Relaxed crystal structures

YAs5O14 (Pnma), relaxed in r2SCAN:
{"group": "Pnma", "cell": {"a": 9.182, "b": 13.146, "c": 9.518}, "sites": [["Y", "4c", 0.024, 0.25, 0.0411], ["As", "4c", 0.4151, 0.25, 0.0061], ["As", "8d", 0.0144, 0.5766, 0.2966], ["As", "8d", 0.2354, 0.5827, 0.7753], ["O", "4c", 0.2581, 0.25, 0.9242], ["O", "4c", 0.4324, 0.25, 0.1761], ["O", "8d", 0.0022, 0.6336, 0.1467], ["O", "8d", 0.026, 0.1496, 0.5588], ["O", "8d", 0.1024, 0.5226, 0.6697], ["O", "8d", 0.1488, 0.1292, 0.162], ["O", "8d", 0.1821, 0.5289, 0.3437], ["O", "8d", 0.1655, 0.6384, 0.9119]]}

YSb5O14 (Pnma), relaxed in r2SCAN:
{"group": "Pnma", "cell": {"a": 9.495, "b": 10.625, "c": 11.721}, "sites": [["Y", "4c", 0.0546, 0.25, -0.068], ["Sb", "4c", 0.4023, 0.25, 0.0945], ["Sb", "8d", 0.0741, 0.5352, 0.3586], ["Sb", "8d", 0.1273, 0.5644, 0.8298], ["O", "4c", 0.2135, 0.25, 1.0641], ["O", "4c", 0.4239, 0.25, 0.2642], ["O", "8d", 0.023, 0.5813, 0.2048], ["O", "8d", 0.0027, 0.131, 0.5175], ["O", "8d", 0.1137, 0.5549, 0.6582], ["O", "8d", 0.1725, 0.1202, 0.3303], ["O", "8d", 0.2675, 0.6001, 0.3627], ["O", "8d", 0.066, 0.6129, 0.9714]]}

ScAs5O14 (Pnma), relaxed in r2SCAN:
{"group": "Pnma", "cell": {"a": 9.009, "b": 12.793, "c": 9.464}, "sites": [["Sc", "4c", 0.0256, 0.25, 0.0333], ["As", "4c", 0.4036, 0.25, -0.005], ["As", "8d", 0.0179, 0.5711, 0.2907], ["As", "8d", 0.2321, 0.5955, 0.7699], ["O", "4c", 0.2422, 0.25, 0.9146], ["O", "4c", 0.4145, 0.25, 0.1676], ["O", "8d", 0.0053, 0.6301, 0.1401], ["O", "8d", 0.0196, 0.1487, 0.5652], ["O", "8d", 0.1018, 0.5283, 0.665], ["O", "8d", 0.1394, 0.1372, 0.1599], ["O", "8d", 0.1865, 0.5208, 0.3399], ["O", "8d", 0.1596, 0.6466, 0.9117]]}

ScAs5O14 (P21/c), no spin, relaxed in r2SCAN:
{"group": "P2_1/c", "cell": {"a": 12.787, "b": 9.434, "c": 9.049, "beta": 87.95}, "sites": [["Sc", "4e", 0.2553, 0.0303, 0.0233], ["As", "4e", 0.259, 0.9887, 0.3982], ["As", "4e", 0.5624, 0.2815, 0.0234], ["As", "4e", 0.9235, 0.3002, 0.0153], ["As", "4e", 0.606, 0.7553, 0.2221], ["As", "4e", 0.9101, 0.778, 0.2388], ["O", "4e", 0.2497, 0.9103, 0.238], ["O", "4e", 0.2713, 0.1639, 0.4042], ["O", "4e", 0.6178, 0.1278, 0.0049], ["O", "4e", 0.8575, 0.1542, 0.0103], ["O", "4e", 0.1486, 0.5477, 0.0137], ["O", "4e", 0.3488, 0.5829, 0.0158], ["O", "4e", 0.5268, 0.6601, 0.1006], ["O", "4e", 0.9778, 0.6642, 0.1124], ["O", "4e", 0.1433, 0.1687, 0.1395], ["O", "4e", 0.367, 0.1538, 0.1338], ["O", "4e", 0.513, 0.3348, 0.1905], ["O", "4e", 0.9768, 0.3469, 0.18], ["O", "4e", 0.6542, 0.9077, 0.164], ["O", "4e", 0.8619, 0.9129, 0.1531]]}
